Relaxed point defects in RbKMn2Ga4H8P6O28 (C2)

Each is one defect in a periodic cell, named by the atoms that it adds and removes. Nearby atoms may have rearranged, and its site needn't be the most stable one. Unless it was free, the lattice is the bulk crystal's, which may come from another functional.

One O vacancy (Ga8H16K2Mn4O55P12Rb2, net moment 20 μB), relaxed in r2SCAN+U:
99
Lattice="0 10.1924 0 4.0086 -5.0962 8.4532 9.5254 15.2886 -8.4222" pbc="T T T"
O 9.949 18.042 -7.278
O 7.358 15.837 -6.275
H 10.332 22.47 -6.271
H 10.251 21.75 -6.087
O 7.726 19.951 -5.326
O 11.174 19.876 -4.923
O 9.721 14.84 -4.785
P 11.206 15.149 -4.823
O 9.238 18.012 -4.644
Mn 8.163 16.091 -4.207
P 8.142 19 -4.193
K 8.221 12.497 -3.865
O 7.025 18.029 -3.754
O 6.6 14.864 -3.593
P 5.112 15.147 -3.584
O 5.087 9.696 -3.444
O 4.744 16.632 -3.415
O 11.496 21.737 -3.403
O 8.579 9.738 -3.052
Ga 5.344 8.019 -2.675
Ga 12.138 13.113 -2.689
H 5.611 11.146 -2.567
O 4.484 14.298 -2.46
O 11.257 19.409 -2.436
H 12.149 17.818 -2.317
H 5.406 12.655 -2.189
O 6.017 11.898 -2.089
O 8.964 15.851 -2.126
H 2.771 9.975 -2.019
H 9.573 15.097 -2.009
O 3.648 8.282 -1.731
O 10.456 13.406 -1.731
H 2.564 11.484 -1.63
H 9.342 16.6 -1.623
Ga 2.812 4.431 -1.515
Ga 9.589 9.521 -1.488
O 6.351 7.836 -1.113
O 3.472 5.96 -0.725
O 10.229 11.081 -0.732
O 3.013 12.954 -0.723
O 9.822 18.037 -0.706
P 3.085 7.444 -0.566
P 9.856 12.568 -0.584
O 8.364 12.83 -0.577
O 1.103 4.659 -0.458
O 1.589 7.681 -0.487
O 7.903 9.737 -0.415
Rb 6.767 5.095 0.033
P 6.784 8.768 0.025
Mn 6.776 11.651 0.031
Rb 0.067 -0.027 0.098
O 5.677 9.749 0.467
O 12.417 14.848 0.453
P 3.7 2.379 0.623
P 10.483 7.449 0.648
O 5.188 12.85 0.592
O 11.985 17.862 0.616
O 3.791 7.844 0.759
O 3.344 11.079 0.755
O 10.519 12.95 0.772
O 10.075 16.161 0.793
O 7.21 7.832 1.162
Ga 3.975 9.526 1.536
Ga 10.742 14.624 1.563
H 4.213 6.419 1.691
H 10.97 11.483 1.68
O 3.101 3.199 1.78
O 9.896 8.297 1.789
H 3.98 4.917 2.073
H 10.773 9.972 2.071
O 7.531 11.908 2.142
O 4.606 5.66 2.169
H 8.141 12.665 2.25
O 2.312 9.259 2.455
O 9.071 14.3 2.516
H 7.934 11.156 2.621
Ga 1.411 2.94 2.721
Ga 8.204 8.019 2.732
O 4.983 9.752 3.1
O 2.007 1.363 3.47
O 8.803 6.441 3.471
O 8.461 9.695 3.502
O 6.953 4.667 3.649
P 8.44 4.955 3.64
O 6.518 7.836 3.802
K 5.344 2.303 4.065
Mn 5.39 5.903 4.245
P 5.408 8.815 4.238
O 4.301 7.833 4.682
O 3.822 4.679 4.809
P 2.331 4.963 4.831
O 2.362 -0.498 4.959
O 5.829 -0.431 5.372
H 2.832 1.006 5.716
O 3.232 1.763 6.195
O 6.182 5.644 6.324
O 3.594 -2.367 7.316
Mn 3.937 1.429 8.198
P 4.009 -1.424 8.45

One Ga vacancy (Ga7H16K2Mn4O56P12Rb2, net moment 17 μB), relaxed in r2SCAN+U:
99
Lattice="0 10.1924 0 4.0086 -5.0962 8.4532 9.5254 15.2886 -8.4222" pbc="T T T"
O 10.035 17.987 -7.343
O 10.205 22.045 -6.316
O 7.373 15.961 -6.061
H 10.627 21.296 -5.848
O 7.584 19.905 -5.34
O 9.604 14.903 -4.755
P 11.119 15.121 -4.765
O 9.175 17.982 -4.793
Mn 8.14 16.12 -4.174
P 8.121 18.993 -4.198
O 7.009 17.912 -3.822
K 8.368 12.157 -3.717
O 6.589 14.908 -3.598
P 5.087 15.152 -3.574
O 5.06 9.685 -3.493
O 11.747 14.65 -3.417
O 4.697 16.63 -3.417
O 11.545 21.645 -3.365
O 8.553 9.645 -3.074
Ga 5.386 8.018 -2.723
O 11.787 19.194 -2.571
H 5.635 11.08 -2.548
Ga 11.833 13.028 -2.495
O 8.831 16.143 -2.467
O 4.479 14.309 -2.441
H 9.411 15.374 -2.34
H 2.645 10.108 -2.057
H 5.392 12.563 -2.114
O 6.006 11.812 -2.014
O 3.685 8.313 -1.768
H 2.454 11.58 -1.582
O 10.213 13.313 -1.588
Ga 2.801 4.437 -1.481
H 9.442 17.438 -1.455
O 6.366 7.95 -1.12
O 3.431 6.005 -0.754
O 3.098 12.971 -0.689
O 9.559 18.068 -0.707
P 3.062 7.499 -0.624
O 1.58 7.779 -0.573
O 10.321 10.984 -0.557
O 1.111 4.633 -0.464
P 9.788 12.351 -0.41
O 8.239 12.592 -0.333
O 7.795 9.925 -0.218
Rb 13.091 10.149 -0.18
Rb 7.003 15.289 -0.141
P 6.743 8.837 0.055
Mn 6.739 11.447 0.114
O 11.864 17.84 0.404
P 10.383 7.423 0.532
O 5.581 9.824 0.467
O 12.418 14.791 0.489
P 3.741 2.327 0.649
O 5.269 12.686 0.587
O 3.751 7.877 0.734
O 9.995 16.126 0.733
O 3.277 11.055 0.761
O 10.407 12.925 0.928
O 7.109 7.892 1.202
H 4.374 6.478 1.508
Ga 3.844 9.52 1.568
Ga 10.657 14.624 1.559
O 9.882 8.285 1.713
O 3.204 3.139 1.829
H 11.003 11.633 1.888
H 4.195 5.007 2.012
O 4.816 5.757 2.006
H 1.277 7.519 2.211
H 10.823 10.087 2.196
O 7.36 11.875 2.279
H 7.963 12.644 2.277
O 2.187 9.188 2.507
O 8.835 14.387 2.468
Ga 1.397 2.893 2.729
Ga 8.272 8.035 2.658
H 7.842 11.15 2.723
O 4.921 9.7 3.099
O 1.737 4.577 3.447
O 2.002 1.305 3.517
O 8.782 6.502 3.521
O 8.431 9.667 3.52
P 8.359 5.029 3.654
O 6.832 4.86 3.777
O 6.481 7.766 3.801
Mn 5.394 6.137 4.162
P 5.365 8.78 4.232
K 5.374 2.36 4.288
O 4.043 4.89 4.489
O 4.292 7.721 4.608
P 2.493 4.908 4.777
O 5.804 -0.514 5.374
H 2.946 0.875 5.838
H 2.911 2.434 6.093
O 3.441 1.601 6.251
O 6.071 5.787 6.309
O 3.563 -2.346 7.279
P 4.01 -1.443 8.447
Mn 4.001 1.439 8.412

One Mn vacancy (Ga8H16K2Mn3O56P12Rb2, net moment 13 μB), relaxed in r2SCAN+U:
99
Lattice="0 10.1924 0 4.0086 -5.0962 8.4532 9.5254 15.2886 -8.4222" pbc="T T T"
Rb 9.501 25.269 -8.401
O 10.036 17.98 -7.316
H 9.008 22.447 -6.966
O 7.292 15.909 -6.256
O 9.552 22.34 -6.161
O 7.633 19.849 -5.311
O 11.165 19.815 -4.962
O 9.546 15.11 -4.784
P 11.091 15.231 -4.775
O 9.188 17.905 -4.655
Mn 8.134 16.288 -4.224
P 8.109 18.941 -4.208
K 8.319 12.484 -3.942
O 7.051 17.869 -3.754
O 6.708 15.045 -3.636
P 5.172 15.188 -3.582
O 5.164 9.616 -3.487
O 11.657 14.713 -3.455
O 4.712 16.656 -3.472
O 11.494 21.722 -3.456
O 8.539 9.64 -3.047
Ga 12.081 13.1 -2.663
Ga 5.197 7.998 -2.613
H 5.622 11.076 -2.614
O 11.297 19.401 -2.478
O 4.644 14.363 -2.41
H 5.429 12.573 -2.165
O 8.918 15.908 -2.174
O 6.019 11.798 -2.085
H 9.578 15.195 -2.111
H 2.714 9.955 -1.967
H 12.508 17.537 -2.023
O 10.261 13.294 -1.768
O 3.589 8.291 -1.664
Ga 9.687 9.466 -1.578
H 2.579 11.478 -1.613
H 9.263 16.666 -1.649
Ga 2.808 4.456 -1.465
O 6.341 7.896 -1.138
O 3.237 12.946 -0.765
O 3.524 5.976 -0.678
O 10.177 10.999 -0.699
O 9.561 18.03 -0.735
P 9.748 12.471 -0.588
O 8.205 12.632 -0.551
O 1.155 4.523 -0.516
P 3.058 7.442 -0.461
O 7.847 9.837 -0.41
O 1.61 7.669 -0.25
P 6.761 8.792 0.017
Mn 6.789 11.429 0.014
Rb 6.857 15.258 0.02
O 11.844 17.938 0.33
O 5.694 9.854 0.432
P 10.407 7.439 0.547
O 12.422 14.749 0.53
P 3.843 12.501 0.58
O 5.379 12.654 0.56
O 3.377 11.046 0.739
O 10.368 12.927 0.745
O 10.021 16.139 0.716
O 3.901 7.877 0.811
O 7.171 7.887 1.158
Ga 10.773 14.624 1.465
H 10.901 11.517 1.648
O 3.318 3.168 1.743
H 4.385 6.45 1.668
O 9.844 8.244 1.749
Ga 3.79 9.508 1.663
H 0.928 7.116 1.933
H 4.127 4.95 2.038
O 4.767 5.677 2.133
H 10.758 10.009 2.083
O 7.578 11.781 2.093
H 8.15 12.568 2.189
O 2.101 9.31 2.464
O 9.051 14.306 2.455
Ga 1.569 2.929 2.586
H 7.989 11.069 2.623
Ga 8.218 7.982 2.739
O 4.927 9.746 3.111
O 2.039 1.402 3.504
O 8.779 6.405 3.511
O 8.545 9.642 3.531
P 8.45 4.903 3.623
O 6.971 4.598 3.713
O 6.492 7.822 3.741
K 5.302 2.261 4.141
P 5.42 8.822 4.248
Mn 5.429 5.904 4.262
O 3.835 4.699 4.713
O 4.309 7.881 4.748
P 2.344 4.948 4.774
O 5.988 -0.435 5.315
O 3.804 1.775 6.227
O 6.174 5.654 6.339
H 4.279 1.819 7.073
O 3.485 -2.402 7.347
P 4.015 -1.434 8.441
